Relaxed structures: P63/mmc BaAgSb(10-10) on R-3m AgInO2(01-12)

2 cells of BaAgSb(10-10) on 4 of AgInO2(01-12), with [1-210] along [4-1-3-1]; the film is strained by +0.9% and −4.2% in the plane and +1.3% along its normal. The learned potential PET-MAD placed the film on the substrate, for up to three pairs of terminations. DFT then relaxed up to 6 Å on each side of the interface, with the rest of the substrate held and the rest of the film rigid, and the same atoms of each slab alone.

The interface (60 Ag, 24 Ba, 36 In, 72 O and 24 Sb atoms), relaxed in r2SCAN+rVV10:
216
Lattice="6.5509 6.5816 0 -6.5509 6.5816 0 0 0 64" pbc="T T F"
O -0.001 2.051 6.873
O -3.276 8.633 6.873
O -0.001 8.633 6.873
O 3.275 8.633 6.873
In -1.638 3.17 7.512
In 1.637 3.17 7.512
In -1.638 9.751 7.512
In 1.637 9.751 7.512
Ag 0.001 0.081 7.566
Ag -3.275 6.663 7.566
Ag 0.001 6.663 7.566
Ag 3.276 6.663 7.566
O -3.275 4.594 7.975
O 0 4.594 7.975
O 3.275 4.594 7.975
O 0 11.176 7.975
O -1.638 2.88 9.644
O 1.638 2.88 9.644
O -1.638 9.462 9.644
O 1.638 9.462 9.644
In -3.275 4.196 10.147
In 0 4.196 10.147
In 3.276 4.196 10.147
In 0 10.778 10.147
Ag -4.911 7.475 10.231
Ag -1.635 7.475 10.231
Ag 1.64 7.475 10.231
Ag 4.916 7.475 10.231
O -4.913 5.473 10.762
O -1.637 5.473 10.762
O 1.638 5.473 10.762
O 4.913 5.473 10.762
O -3.275 3.678 12.275
O 0 3.678 12.275
O 3.275 3.678 12.275
O 0 10.26 12.275
Ag 0 1.691 12.871
In -4.913 4.982 12.871
In -1.638 4.982 12.871
In 1.638 4.982 12.871
In 4.913 4.982 12.871
Ag -3.275 8.273 12.871
Ag 0 8.273 12.871
Ag 3.275 8.273 12.871
O -3.275 6.286 13.467
O 0 6.286 13.467
O 3.275 6.286 13.467
O 0 12.868 13.467
O -1.638 4.493 14.992
O 1.638 4.493 14.992
O -1.638 11.075 14.992
O 1.638 11.075 14.992
Ag -1.638 2.506 15.588
Ag 1.638 2.506 15.588
In -3.275 5.797 15.588
In 0 5.797 15.588
In 3.275 5.797 15.588
Ag -1.638 9.088 15.588
Ag 1.638 9.088 15.588
In 0 12.379 15.588
O -4.913 7.101 16.184
O -1.638 7.101 16.184
O 1.638 7.101 16.184
O 4.913 7.101 16.184
O -3.275 5.308 17.709
O 0 5.309 17.709
O 3.276 5.309 17.709
O 0 11.89 17.709
Ag -3.275 3.321 18.305
Ag 0 3.321 18.305
Ag 3.275 3.321 18.305
In -4.913 6.612 18.305
In -1.638 6.612 18.305
In 1.638 6.612 18.305
In 4.913 6.612 18.305
Ag 0 9.903 18.305
O 0 1.334 18.901
O -3.275 7.916 18.901
O 0 7.916 18.901
O 3.275 7.916 18.901
O -4.913 6.123 20.426
O -1.638 6.123 20.426
O 1.638 6.123 20.426
O 4.913 6.123 20.426
In 0 0.846 21.022
Ag -1.638 4.136 21.022
Ag 1.638 4.136 21.022
In -3.275 7.427 21.022
In 0 7.427 21.022
In 3.275 7.427 21.022
Ag -1.638 10.718 21.022
Ag 1.638 10.718 21.022
O -1.638 2.149 21.618
O 1.638 2.15 21.618
O -1.638 8.731 21.618
O 1.638 8.731 21.618
O 0 0.357 23.143
O -3.276 6.939 23.143
O 0 6.939 23.143
O 3.275 6.939 23.143
In -1.638 1.661 23.739
In 1.638 1.661 23.739
Ag -3.275 4.951 23.739
Ag 0 4.952 23.739
Ag 3.275 4.952 23.739
In -1.638 8.242 23.739
In 1.638 8.242 23.739
Ag 0 11.533 23.739
O 0 2.964 24.335
O -3.275 9.546 24.335
O 0 9.546 24.335
O 3.275 9.546 24.335
O -1.647 7.733 25.842
O 1.664 7.763 25.85
O -4.913 7.743 25.853
O 4.893 7.741 25.868
Ag 1.614 5.737 26.324
Ag 4.977 5.72 26.445
Ag -1.648 5.753 26.423
In 3.273 9.099 26.442
In -0.016 2.442 26.458
Ag -4.957 5.773 26.46
In 0.012 9 26.452
In -3.274 9.054 26.461
O 1.602 3.762 26.969
O -1.568 10.292 27.044
O -1.646 3.79 27.062
O 1.604 10.377 27.067
O -0.002 2.04 28.586
O -3.28 8.47 28.579
O 0.047 8.466 28.575
O 3.237 8.65 28.589
Ag 3.201 6.602 28.657
In 1.597 3.478 29.109
O 3.332 4.628 29.131
Ag -3.24 6.406 29.063
Ag -0.039 6.456 29.141
In -1.643 3.311 29.183
In -1.638 9.749 29.172
In 1.635 9.949 29.168
Ag -0.025 12.954 29.189
O -3.259 4.48 29.917
O -0.075 4.529 30.001
O -0.013 10.694 30.203
Ag -4.801 7.907 30.82
Ag 4.316 5.61 31
Sb -0.598 0.841 31.954
Sb 3.079 3.426 32.04
Ba -0.332 4.175 32.639
Ba -0.098 10.426 32.892
Ba 2.933 7.046 33.526
Ba -3.564 6.944 33.579
Sb -3.476 3.713 34.641
Sb -0.295 7.138 34.631
Ag -0.318 0.592 34.686
Ag 3.086 3.702 34.769
Sb 1.365 2.138 36.134
Ag -1.822 5.362 36.122
Sb 4.705 5.409 36.094
Ag 1.351 8.753 36.141
Ba -1.88 2.127 37.513
Ba -5.156 5.416 37.516
Ba 1.396 5.418 37.513
Ba -1.88 8.707 37.516
Ag 1.394 2.127 38.901
Sb -1.877 5.417 38.927
Ag 4.669 5.418 38.901
Sb 1.398 8.708 38.927
Sb -0.24 0.479 40.354
Ag -3.517 3.773 40.381
Sb 3.036 3.77 40.354
Ag -0.242 7.064 40.381
Ba -0.242 3.773 41.764
Ba -3.518 7.061 41.767
Ba 3.033 7.064 41.764
Ba -0.242 10.352 41.767
Ag -0.244 0.482 43.152
Sb -3.515 3.772 43.178
Ag 3.032 3.773 43.152
Sb -0.239 7.062 43.178
Sb 1.398 2.125 44.605
Ag -1.879 5.418 44.632
Sb 4.673 5.416 44.605
Ag 1.396 8.709 44.632
Ba -1.88 2.127 46.016
Ba -5.156 5.416 46.019
Ba 1.396 5.418 46.016
Ba -1.88 8.707 46.019
Ag 1.394 2.127 47.403
Sb -1.877 5.417 47.43
Ag 4.669 5.418 47.403
Sb 1.398 8.708 47.43
Sb -0.24 0.479 48.856
Ag -3.517 3.773 48.883
Sb 3.036 3.77 48.856
Ag -0.242 7.064 48.883
Ba -0.242 3.773 50.267
Ba -3.518 7.061 50.27
Ba 3.033 7.064 50.267
Ba -0.242 10.352 50.27
Ag -0.239 0.482 51.639
Ag 3.036 3.773 51.639
Sb -3.513 3.769 51.685
Sb -0.237 7.06 51.685
Ag -1.883 5.422 53.127
Ag 1.392 8.713 53.127
Sb 1.402 2.125 53.178
Sb 4.677 5.416 53.178
Ba -1.875 2.127 54.443
Ba -5.156 5.413 54.446
Ba 1.4 5.418 54.443
Ba -1.88 8.704 54.446
Sb -1.867 5.414 55.916
Sb 1.408 8.705 55.916
Ag -3.513 3.773 57.11
Ag -0.238 7.064 57.11

The strained slab of P63/mmc BaAgSb(10-10) alone (24 Ag, 24 Ba and 24 Sb atoms), relaxed in r2SCAN+rVV10:
72
Lattice="6.5509 6.5816 0 -6.5509 6.5816 0 0 0 40.32" pbc="T T F"
Ag 1.384 2.095 6.988
Ag 4.659 5.386 6.99
Sb -0.247 0.443 8.158
Sb 3.025 3.736 8.159
Ba -0.247 3.729 9.591
Ba -3.532 7.036 9.592
Ba 3.029 7.021 9.591
Ba -0.257 10.327 9.592
Ag -0.253 0.449 10.928
Sb -3.527 3.738 10.893
Ag 3.022 3.74 10.93
Sb -0.251 7.028 10.893
Sb 1.386 2.093 12.375
Ag -1.89 5.384 12.402
Sb 4.661 5.384 12.375
Ag 1.385 8.675 12.402
Ba -1.891 2.095 13.784
Ba -5.167 5.383 13.787
Ba 1.384 5.386 13.784
Ba -1.892 8.674 13.787
Ag 1.382 2.095 15.172
Sb -1.889 5.384 15.198
Ag 4.658 5.385 15.172
Sb 1.387 8.675 15.198
Sb -0.251 0.447 16.625
Sb 3.024 3.738 16.625
Ag -3.529 3.74 16.652
Ag -0.253 7.031 16.652
Ba -0.253 3.74 18.035
Ba -3.53 7.028 18.038
Ba 3.022 7.031 18.035
Ba -0.254 10.319 18.038
Ag -0.255 0.449 19.423
Sb -3.526 3.739 19.45
Ag 3.02 3.74 19.423
Sb -0.251 7.03 19.45
Sb 1.386 2.092 20.876
Ag -1.891 5.386 20.903
Sb 4.662 5.383 20.876
Ag 1.385 8.677 20.903
Ba -1.891 2.095 22.287
Ba -5.167 5.383 22.29
Ba 1.384 5.386 22.287
Ba -1.892 8.674 22.29
Ag 1.382 2.095 23.674
Sb -1.889 5.384 23.701
Ag 4.658 5.385 23.674
Sb 1.387 8.675 23.701
Sb -0.251 0.447 25.127
Sb 3.024 3.738 25.127
Ag -3.529 3.74 25.154
Ag -0.253 7.031 25.154
Ba -0.253 3.74 26.538
Ba -3.53 7.028 26.541
Ba 3.022 7.031 26.538
Ba -0.254 10.319 26.541
Ag -0.251 0.449 27.91
Ag 3.025 3.74 27.91
Sb -3.524 3.737 27.956
Sb -0.249 7.028 27.956
Sb 1.39 2.093 29.449
Ag -1.894 5.389 29.398
Sb 4.666 5.383 29.449
Ag 1.381 8.68 29.398
Ba -1.887 2.094 30.714
Ba -5.167 5.38 30.717
Ba 1.389 5.385 30.714
Ba -1.892 8.671 30.717
Sb -1.879 5.381 32.187
Sb 1.397 8.672 32.187
Ag -3.525 3.74 33.381
Ag -0.249 7.031 33.381
